Relaxed point defects in SnMg2Se2I2 (R-3m)

Each is one defect in a periodic cell, named by the atoms that it adds and removes. Nearby atoms may have rearranged, and its site needn't be the most stable one. Unless it was free, the lattice is the bulk crystal's, which may come from another functional.

One interstitial H atom (HI14Mg14Se14Sn7, charge +1), loosely relaxed in r2SCAN+rVV10:
50
Lattice="-10.2279 3.543 0 -2.0456 10.6291 0 -2.0456 -1.181 -13.6038" pbc="T T T"
Sn -4.063 2.344 -13.599
Sn -6.151 5.87 -13.581
Sn -10.235 5.952 -13.601
Sn -12.322 9.456 -13.588
Sn -12.177 2.415 -13.521
Sn -8.288 9.516 -13.514
Se -10.279 3.526 -11.776
Se -6.138 3.596 -11.76
Se -12.268 7.109 -11.753
Se -10.166 10.623 -11.791
Se -4.088 0.053 -11.737
Se -8.188 7.09 -11.746
Se -4.079 7.117 -11.738
Mg -10.213 8.259 -10.255
Mg -6.136 8.286 -10.259
Mg -6.11 1.193 -10.245
Mg -2.066 1.211 -10.242
Mg -8.143 4.768 -10.24
Mg -4.077 4.752 -10.247
Mg -12.328 11.844 -10.223
I -8.182 2.371 -8.609
I -4.095 2.399 -8.561
I -10.217 5.893 -8.577
I -6.116 5.928 -8.562
I -12.239 9.47 -8.585
I -8.168 9.45 -8.578
I -4.106 9.474 -8.556
I -8.249 7.053 -5.082
I -4.102 7.091 -5.073
I -10.163 10.608 -5.089
I -10.225 3.53 -5.036
I -6.15 3.557 -5.033
I -2.078 3.575 -5.048
I -6.146 10.635 -5.041
Mg -2.045 1.239 -3.393
Mg -6.361 8.251 -3.391
Mg -12.043 11.769 -3.413
Mg -8.188 4.72 -3.338
Mg -4.11 4.741 -3.335
Mg -10.259 8.263 -3.336
Mg -8.153 11.838 -3.342
H -4.062 8.554 -3.197
Se -10.243 5.917 -1.856
Se -6.14 5.945 -1.873
Se -2.048 5.956 -1.888
Se -4.12 9.48 -1.944
Se -4.091 2.377 -1.845
Se -8.213 9.473 -1.845
Se -10.218 13.013 -1.847
Sn -6.102 3.569 -0.012

One interstitial H atom (HI14Mg14Se14Sn7, charge -1), loosely relaxed in r2SCAN+rVV10:
50
Lattice="-10.2279 3.543 0 -2.0456 10.6291 0 -2.0456 -1.181 -13.6038" pbc="T T T"
Sn -8.181 2.374 -13.601
Sn -7.948 9.314 -13.601
Sn -6.138 6.203 -13.527
Sn -4.352 9.312 -13.492
H -6.088 8.256 -13.058
Se -4.064 0.143 -11.66
Se -10.235 3.515 -11.747
Se -6.149 3.568 -11.73
Se -8.288 7.009 -11.686
Se -12.266 7.095 -11.706
Se -10.182 10.64 -11.732
Se -3.954 6.995 -11.649
Mg -6.128 8.27 -10.359
Mg -6.14 1.243 -10.271
Mg -8.211 4.688 -10.272
Mg -10.248 8.29 -10.262
Mg -12.202 11.793 -10.265
Mg -2.009 1.213 -10.244
Mg -4.076 4.684 -10.23
I -6.139 5.916 -8.585
I -8.154 9.449 -8.601
I -4.075 9.434 -8.593
I -8.157 2.363 -8.538
I -4.085 2.384 -8.51
I -10.225 5.899 -8.533
I -12.223 9.44 -8.524
I -10.2 3.56 -5.094
I -4.126 7.04 -5.098
I -6.215 10.675 -5.117
I -6.159 3.554 -4.98
I -2.073 3.568 -5.016
I -8.219 7.084 -5.034
I -10.223 10.622 -5.025
Mg -2.066 1.193 -3.416
Mg -6.165 8.262 -3.416
Mg -12.272 11.806 -3.399
Mg -8.211 4.722 -3.271
Mg -4.1 4.743 -3.277
Mg -10.24 8.262 -3.268
Mg -8.191 11.804 -3.281
Se -4.129 9.455 -2.163
Se -10.289 5.89 -1.859
Se -8.149 9.423 -1.856
Se -4.073 2.361 -1.844
Se -6.16 5.928 -1.843
Se -2.042 5.952 -1.849
Se -10.247 12.966 -1.847
Sn -2.079 3.602 -0.001
Sn -8.208 7.024 -0.006
Sn -10.16 10.639 -0.004

One interstitial H atom (HI14Mg14Se14Sn7, atomic moments summing to 0.5 μB), loosely relaxed in r2SCAN+rVV10:
50
Lattice="-10.2279 3.543 0 -2.0456 10.6291 0 -2.0456 -1.181 -13.6038" pbc="T T T"
Sn -12.165 2.42 -13.595
Sn -6.095 5.907 -13.553
Sn -8.163 9.488 -13.588
Se -4.061 0.021 -11.788
Se -6.089 3.592 -11.774
Se -12.234 7.099 -11.774
Se -8.142 7.125 -11.752
Se -4.081 7.114 -11.794
Se -10.186 10.631 -11.753
Se -10.099 3.615 -11.702
Mg -6.101 1.193 -10.29
Mg -1.982 1.218 -10.299
Mg -4.036 4.747 -10.299
Mg -10.189 8.297 -10.286
Mg -6.097 8.294 -10.297
Mg -12.202 11.858 -10.29
Mg -8.126 4.767 -10.249
I -8.107 2.376 -8.575
I -4.044 2.376 -8.614
I -10.194 5.943 -8.581
I -6.074 5.928 -8.59
I -12.23 9.485 -8.61
I -8.123 9.471 -8.588
I -4.039 9.473 -8.619
I -8.336 7 -5.194
I -6.146 3.532 -5.065
I -10.236 10.629 -5.057
I -10.25 3.53 -5.038
I -2.084 3.556 -5.043
I -4.099 7.094 -5.033
I -6.129 10.631 -5.035
Mg -6.41 8.127 -3.631
Mg -8.194 4.679 -3.352
Mg -8.165 11.81 -3.353
Mg -2.028 1.216 -3.338
Mg -4.115 4.727 -3.345
Mg -10.26 8.284 -3.35
Mg -12.25 11.805 -3.342
H -5.202 8.627 -2.273
Se -4.071 2.373 -1.874
Se -6.191 5.832 -1.894
Se -2.059 5.924 -1.864
Se -10.198 5.956 -1.892
Se -8.217 9.454 -1.905
Se -10.202 12.969 -1.879
Se -3.855 9.601 -1.701
Sn -6.126 3.585 -0.053
Sn -10.189 10.617 -0.06
Sn -2.012 3.557 -0.021
Sn -8.126 7.11 -0.043
